Relaxed surfaces of BaSi (Pnma)

Miller indices refer to the conventional cell with roughly a = 9.1 Å, b = 4.1 Å, c = 6.7 Å. A slab's termination, or an adsorbate's site, needn't be the most stable one. Unless it was free, the lattice is the bulk crystal's, which may come from another functional.

A (101) slab (8 Ba and 8 Si atoms), relaxed in RPBE:
16
Lattice="4.1855 0 0 0 11.5032 0 0 0 25.719" pbc="T T F"
Ba 1.046 7.582 8.038
Ba 1.046 2.63 8.919
Si 3.139 5.377 9.445
Si 1.046 10.717 9.8
Si 3.139 0.378 10.546
Si 1.046 5.701 10.816
Ba 3.139 8.448 11.357
Ba 3.139 3.428 12.417
Ba 1.046 11.401 13.302
Ba 1.046 6.381 14.362
Si 3.139 9.128 14.903
Si 1.046 2.947 15.173
Si 3.139 4.112 15.919
Si 1.046 9.451 16.274
Ba 3.139 0.695 16.8
Ba 3.139 7.246 17.681

A (101) slab with N added as an adsorbate (16 Ba, 1 N and 16 Si atoms), relaxed in RPBE with the first 20 atoms held:
33
Lattice="8.3711 0 0 0 11.5032 0 0 0 25.719" pbc="T T F"
Ba 1.046 7.582 6.788
Ba 5.232 7.582 6.788
Ba 1.046 2.63 7.669
Ba 5.232 2.63 7.669
Si 3.139 5.377 8.195
Si 7.325 5.377 8.195
Si 1.046 10.717 8.55
Si 5.232 10.717 8.55
Si 3.139 0.378 9.296
Si 7.325 0.378 9.296
Si 1.046 5.701 9.566
Si 5.232 5.701 9.566
Ba 3.139 8.448 10.107
Ba 7.325 8.448 10.107
Ba 3.139 3.428 11.167
Ba 7.325 3.428 11.167
Ba 1.046 11.401 12.052
Ba 5.232 11.401 12.052
Ba 1.046 6.381 13.112
Ba 5.232 6.381 13.112
Si 7.325 9.141 13.618
Si 3.139 9.285 13.601
Si 1.011 2.877 13.925
Si 5.268 2.876 13.925
Si 3.139 3.946 14.591
Si 7.325 4.117 14.638
N 3.14 5.647 14.695
Si 1.037 9.469 14.97
Si 5.241 9.469 14.97
Ba 7.325 0.694 15.548
Ba 3.139 0.589 15.564
Ba 7.325 7.28 16.361
Ba 3.139 7.371 16.462

A (101) slab with N added as an adsorbate (16 Ba, 1 N and 16 Si atoms), relaxed in RPBE with the first 20 atoms held:
33
Lattice="8.3711 0 0 0 11.5032 0 0 0 25.719" pbc="T T F"
Ba 1.046 7.582 6.788
Ba 5.232 7.582 6.788
Ba 1.046 2.63 7.669
Ba 5.232 2.63 7.669
Si 3.139 5.377 8.195
Si 7.325 5.377 8.195
Si 1.046 10.717 8.55
Si 5.232 10.717 8.55
Si 3.139 0.378 9.296
Si 7.325 0.378 9.296
Si 1.046 5.701 9.566
Si 5.232 5.701 9.566
Ba 3.139 8.448 10.107
Ba 7.325 8.448 10.107
Ba 3.139 3.428 11.167
Ba 7.325 3.428 11.167
Ba 1.046 11.401 12.052
Ba 5.232 11.401 12.052
Ba 1.046 6.381 13.112
Ba 5.232 6.381 13.112
Si 3.174 9.108 13.557
Si 7.29 9.108 13.557
Si 1.046 2.967 13.881
Si 5.232 2.963 13.903
Si 3.133 4.105 14.67
Si 7.331 4.105 14.67
Si 5.232 9.531 14.937
Si 1.046 9.56 14.939
Ba 3.159 0.73 15.549
Ba 7.305 0.73 15.549
N 1.046 8.53 16.353
Ba 3.159 7.357 16.485
Ba 7.305 7.357 16.485
